Relaxed surfaces of PbCdGa7Al7As16 (C2)

Miller indices refer to the conventional cell with roughly a = 16.2 Å, b = 11.5 Å, c = 8.1 Å, beta = 90.0°. A slab's termination, or an adsorbate's site, needn't be the most stable one. Unless it was free, the lattice is the bulk crystal's, which may come from another functional.

A (100) slab (14 Al, 32 As, 2 Cd, 14 Ga and 2 Pb atoms), relaxed in r2SCAN with the first 32 atoms held:
64
Lattice="8.0957 0 0 0 11.4975 0 0 0 28.6182" pbc="T T F"
As 2.036 1.412 11.196
As 6.091 1.418 11.208
Ga 4.065 11.483 11.248
Al 0.013 0.018 11.256
Ga 4.057 5.734 11.289
Al 0.012 5.767 11.281
As 2.031 7.167 11.329
As 6.086 7.161 11.341
Ga 2.078 2.796 13.241
Al 6.049 2.799 13.248
As 0.013 4.177 13.166
As 4.064 4.201 13.179
Ga 2.027 8.716 13.265
Al 6.088 8.712 13.27
As 0.006 10.132 13.279
As 4.062 10.123 13.297
Ga 0.009 0.029 15.324
Al 4.056 0.018 15.324
As 2.038 1.444 15.323
As 6.075 1.444 15.325
Cd 4.056 5.626 15.324
Pb 0.009 5.827 15.324
As 2.153 7.407 15.321
As 5.96 7.407 15.327
Al 2.064 2.799 17.4
Ga 6.035 2.796 17.407
Al 2.025 8.712 17.378
Ga 6.086 8.716 17.384
As 0.011 10.132 17.37
As 4.051 10.123 17.351
As 0.004 4.177 17.483
As 4.049 4.201 17.469
As 2.088 1.889 6.918
As 6.02 1.906 6.906
As 2.031 7.335 7.087
As 6.099 7.351 7.079
Pb 0.002 0.466 7.539
Cd 4.065 0.37 7.614
Ga 0.011 6.154 7.73
Al 4.069 6.173 7.71
Al 2.038 2.887 9.174
Ga 6.094 2.891 9.181
As 4.063 4.309 9.24
Al 2.074 8.534 9.242
As 0.022 4.317 9.308
Ga 6.042 8.537 9.254
As 4.057 9.96 9.324
As 0.012 9.935 9.357
As 2.035 7.125 19.294
As 6.07 7.127 19.313
As 2.016 1.372 19.413
As 6.082 1.367 19.432
Ga 4.054 5.673 19.442
Al 0.003 5.716 19.45
Al 0.002 11.445 19.484
Ga 4.049 11.458 19.46
Ga 2.046 3.285 20.921
Al 6.058 3.291 20.915
Ga 2.034 8.965 20.879
Al 6.068 8.976 20.872
As 0.005 4.451 21.561
As 4.049 4.475 21.622
As 0.006 10.114 21.555
As 4.046 10.143 21.558

A (100) slab (14 Al, 32 As, 2 Cd, 14 Ga and 2 Pb atoms), relaxed in r2SCAN:
64
Lattice="8.0957 0 0 0 11.4975 0 0 0 30.7877" pbc="T T F"
As 2.015 1.488 6.962
As 6.118 1.467 7.011
Al 0.033 0.399 7.715
Ga 4.05 0.482 7.676
As 0.01 4.232 8.828
As 4.07 4.236 8.752
Ga 2.083 2.881 9.101
Al 6.042 2.857 9.12
As 0.021 10.085 9.341
As 4.054 10.128 9.315
Ga 2.045 8.925 9.897
Al 6.078 8.943 9.882
Cd 4.078 5.273 11.06
Pb 0.007 5.611 11.117
As 2.038 1.462 11.272
As 6.076 1.459 11.276
Al 4.054 0.059 11.428
As 5.931 7.19 11.44
Ga 0.013 0.082 11.469
As 2.195 7.172 11.453
Al 2.059 2.753 13.383
Ga 6.039 2.757 13.388
As 0.005 4.137 13.441
As 4.047 4.163 13.425
Al 2.03 8.626 13.44
Ga 6.083 8.63 13.445
As 0.011 10.052 13.42
As 4.052 10.056 13.388
Al 0.004 5.698 15.337
Ga 4.053 5.673 15.335
As 6.078 1.349 15.423
As 2.025 1.35 15.414
As 2.026 7.098 15.365
As 6.08 7.099 15.373
Al 0.004 11.446 15.451
Ga 4.052 11.422 15.453
Ga 2.022 2.882 17.343
Al 6.075 2.877 17.348
As 0.003 9.886 17.347
As 4.052 4.307 17.4
As 8.093 4.303 17.368
Ga 2.065 8.506 17.4
Al 6.045 8.502 17.404
As 4.058 9.911 17.363
As 2.173 1.442 19.348
As 5.909 1.423 19.334
Ga 8.091 5.831 19.318
Al 4.051 5.808 19.36
As 2.028 7.207 19.511
As 6.066 7.211 19.515
Cd 4.026 11.021 19.728
Pb 0.002 11.36 19.671
Al 2.026 3.194 20.906
Ga 6.059 3.176 20.891
As 8.083 4.336 21.447
As 4.051 4.379 21.472
Al 2.063 8.605 21.668
Ga 6.021 8.63 21.687
As 4.035 9.985 22.036
As 8.095 9.981 21.959
Al 8.071 6.147 23.073
Ga 4.054 6.231 23.111
As 1.986 7.215 23.777
As 6.09 7.236 23.825

A (001) slab (14 Al, 32 As, 2 Cd, 14 Ga and 2 Pb atoms), relaxed in r2SCAN with the first 32 atoms held:
64
Lattice="9.9418 0 0 -3.2935 9.3804 0 0 0 28.7134" pbc="T T F"
As 2.663 0.039 11.261
Al 6.626 2.328 11.263
As -0.859 2.535 11.266
As 5.776 4.627 11.268
Ga 3.3 4.672 11.263
Al -0.012 7.033 11.264
As 2.438 6.992 11.259
Pb 6.596 9.321 11.263
Al 3.391 1.212 13.321
As 5.854 1.159 13.281
As 2.48 3.519 13.293
Ga -0.001 3.62 13.331
Al 6.602 5.781 13.282
As -0.869 5.931 13.286
Ga 3.243 8.157 13.279
As 5.678 8.036 13.408
As 2.635 0.03 15.306
Cd 0.061 0.108 15.311
Ga 6.647 2.353 15.307
As -0.865 2.511 15.316
As 5.762 4.647 15.308
Al 3.303 4.683 15.311
As 2.455 6.991 15.314
Ga -0.003 7.066 15.315
As 5.68 8.035 17.214
Ga 3.395 1.213 17.291
As 5.863 1.159 17.336
As 2.478 3.52 17.329
Al -0.001 3.616 17.301
Ga 6.6 5.777 17.343
As -0.866 5.922 17.341
Al 3.246 8.159 17.34
As 2.828 0.14 6.953
As -0.812 2.701 6.972
As 5.829 4.776 7.059
As 2.565 7.072 7.077
Cd 0.304 0.415 7.445
Ga 6.872 2.702 7.711
Ga 0.259 7.381 7.713
Al 3.534 4.981 7.77
As 5.719 8.079 9.044
Ga 3.373 1.147 9.095
Al -0.044 3.557 9.102
Ga 6.574 5.791 9.181
Al 3.273 8.125 9.178
As 5.847 1.125 9.282
As 2.439 3.449 9.286
As -0.879 5.883 9.286
As 9.028 2.505 19.348
As -0.669 9.368 19.346
Al 6.561 2.286 19.422
Ga 3.268 4.643 19.391
As 5.742 4.613 19.368
Al -0.053 6.976 19.423
As 2.419 6.97 19.352
Pb 6.561 9.3 19.424
Al 3.567 1.546 20.931
Ga 0.242 3.903 20.953
Al 6.794 6.092 20.962
Ga 3.456 8.445 20.964
As 5.895 1.261 21.571
As 2.572 3.669 21.581
As -0.793 6.011 21.577
As 5.744 8.148 21.798

A (221) slab (21 Al, 48 As, 3 Cd, 21 Ga and 3 Pb atoms), relaxed in r2SCAN with the first 32 atoms held:
96
Lattice="9.9418 0 0 -3.2794 18.7074 0 0 0 24.824" pbc="T T F"
Ga 3.307 2.337 11.343
As 5.783 2.311 11.306
Ga 6.615 4.634 11.286
As 2.469 6.998 11.32
As 5.692 9.171 11.269
Ga 3.257 9.342 11.31
Pb 6.61 11.671 11.308
As 2.591 14.029 11.345
As 2.487 0.003 11.362
As 9.09 4.708 11.41
Ga 0.011 7.035 11.385
As -0.617 11.722 11.391
Ga 0.122 14.095 11.369
Ga 3.375 16.383 11.361
Ga 0.006 0.021 11.468
As 5.804 16.455 11.503
As 5.694 5.876 13.175
Al 6.609 1.146 13.314
As 2.445 3.504 13.349
Al 3.261 5.829 13.346
As 2.49 17.532 13.348
As 9.079 1.218 13.446
Al -0.005 3.52 13.387
As -0.645 8.217 13.41
Al 0.111 10.527 13.439
As 2.574 10.535 13.373
Al 3.347 12.867 13.374
As -0.795 15.218 13.385
Al 0.031 17.547 13.38
Cd 6.723 8.251 13.48
Al 6.669 15.29 13.453
As 5.803 12.968 13.555
As 5.671 16.234 6.75
As 5.93 2.238 7.117
As 2.547 6.908 7.143
As 5.867 9.196 7.054
As 2.548 13.879 7.085
As -0.484 18.603 7.13
As -0.711 4.584 7.185
As -0.751 11.58 7.157
Pb -3.141 18.465 7.568
Ga 6.842 11.314 7.724
Ga 3.456 16.042 7.71
Ga 3.62 2.074 7.827
Ga 6.896 4.358 7.796
Ga 3.552 9.024 7.789
Ga 0.245 13.71 7.819
Ga 0.234 6.728 7.855
As 5.694 12.941 9.082
Al 6.595 8.188 9.188
Al 3.252 12.873 9.234
Cd 6.588 15.41 9.211
Al 6.601 1.206 9.26
Al -0.017 3.605 9.339
Al 3.296 5.878 9.261
As 5.771 5.863 9.298
Al -0.019 10.544 9.266
As 2.439 10.544 9.316
Al 0.086 17.552 9.337
As 2.464 3.549 9.352
As -0.883 8.232 9.391
As -0.736 15.253 9.364
As 2.554 17.574 9.351
As 9.055 1.293 9.524
As 2.463 14.053 15.332
As 2.472 0.005 15.377
As 5.722 2.089 15.397
Ga 3.291 2.354 15.412
Pb 6.594 4.612 15.406
As -0.626 4.732 15.44
As 2.566 7.074 15.381
As -0.833 11.743 15.389
As 5.755 16.47 15.428
Ga -0.001 0.087 15.546
Ga 0.097 7.114 15.475
Ga 3.319 9.436 15.504
Ga -0.013 14.079 15.466
Ga 3.252 16.408 15.475
As 5.758 9.497 15.566
Ga 6.639 11.762 15.601
Al 3.519 12.582 16.939
Al 0.387 3.152 17.021
Al 3.606 5.586 16.974
Al 6.897 7.964 16.988
Al 0.241 10.245 16.96
Al 6.81 14.935 16.958
Al 0.236 17.159 16.959
Cd 6.947 0.695 17.279
As 2.719 3.428 17.574
As -0.697 8.104 17.591
As 2.547 10.462 17.618
As -0.804 15.061 17.58
As 9.474 1.054 17.74
As 5.896 5.864 17.736
As 5.827 12.844 17.657
As 2.51 17.118 17.687

A (22-1) slab (21 Al, 48 As, 3 Cd, 21 Ga and 3 Pb atoms), relaxed in r2SCAN with the first 32 atoms held:
96
Lattice="9.9418 0 0 3.3075 18.7174 0 0 0 24.9123" pbc="T T F"
As 8.993 12.833 11.267
As 5.776 1.178 11.44
Ga 6.558 12.884 11.436
As 5.752 15.216 11.442
Ga 9.922 17.568 11.397
Al 3.317 1.157 11.469
Ga 9.955 3.404 11.543
As 2.494 3.487 11.475
Al 6.64 5.841 11.463
Ga 3.416 8.19 11.532
As 5.884 8.179 11.463
As 2.656 10.502 11.504
Al 3.302 15.191 11.475
As 12.397 17.497 11.523
As 9.096 5.734 11.641
Cd 10.024 10.458 11.569
Al 6.616 2.362 13.437
As 5.79 4.683 13.449
As 9.001 16.547 13.414
Ga 3.314 4.664 13.49
As 2.499 7 13.508
Ga 6.668 9.335 13.513
Al 3.412 11.626 13.522
As 5.875 11.686 13.497
As 2.684 13.996 13.541
Pb 9.91 14.044 13.455
Al 6.568 16.375 13.458
Ga 3.318 18.676 13.529
As 5.776 18.714 13.465
As 9.086 2.283 13.565
Al 9.962 6.977 13.605
As 9.097 9.248 13.645
As 8.99 5.926 6.914
As 2.811 3.61 7.184
As 5.791 8.296 7.221
As 9.181 13.011 7.221
As 5.972 1.284 7.262
As 2.521 10.663 7.281
As 5.866 15.333 7.265
As 12.556 17.632 7.326
Cd 10.196 3.702 7.671
Ga 6.752 6.143 7.817
Ga 3.645 1.497 7.91
Al 3.501 8.542 7.915
Ga 10.128 10.877 7.885
Al 6.866 13.222 7.915
Al 10.229 17.892 7.926
Ga 3.552 15.502 7.971
Pb 9.866 6.917 9.26
Al 6.529 9.325 9.329
Al 9.906 14.058 9.325
Ga 6.69 2.3 9.396
Al 3.351 4.546 9.355
As 8.965 9.428 9.388
Ga 3.299 11.652 9.418
As 5.763 11.678 9.42
Ga 6.598 16.38 9.387
As 9.08 16.37 9.409
As 5.826 4.636 9.494
As 2.633 6.936 9.501
As 12.374 13.979 9.509
As 5.786 18.709 9.468
Al 13.232 18.669 9.467
As 9.12 2.256 9.553
As 5.711 1.086 15.352
Ga 3.266 1.112 15.543
As 2.464 3.462 15.499
Ga 6.592 5.841 15.496
As 5.739 8.153 15.504
As 2.462 10.462 15.507
As 5.881 15.148 15.492
Al 9.942 3.434 15.585
As 9.071 5.747 15.559
Al 3.267 8.13 15.588
Al 6.62 12.795 15.594
Ga 3.413 15.174 15.639
As 12.523 17.472 15.554
Ga 9.921 10.392 15.655
As 9.086 12.729 15.703
Cd 9.914 17.346 15.816
Al 3.452 5.045 17.031
Al 0.418 0.211 17.064
Ga 10.094 7.317 17.104
Al 6.85 9.646 17.056
Ga 3.538 11.986 17.057
Pb 6.816 2.643 17.188
Al 10.181 14.305 17.215
Ga 6.944 16.583 17.155
As 2.736 0.081 17.726
As 2.492 7.14 17.719
As 5.863 11.766 17.701
As 2.621 14.121 17.733
As 9.433 2.381 17.788
As 5.792 5.054 17.752
As 9.154 9.424 17.821
As 9.115 16.264 18.109
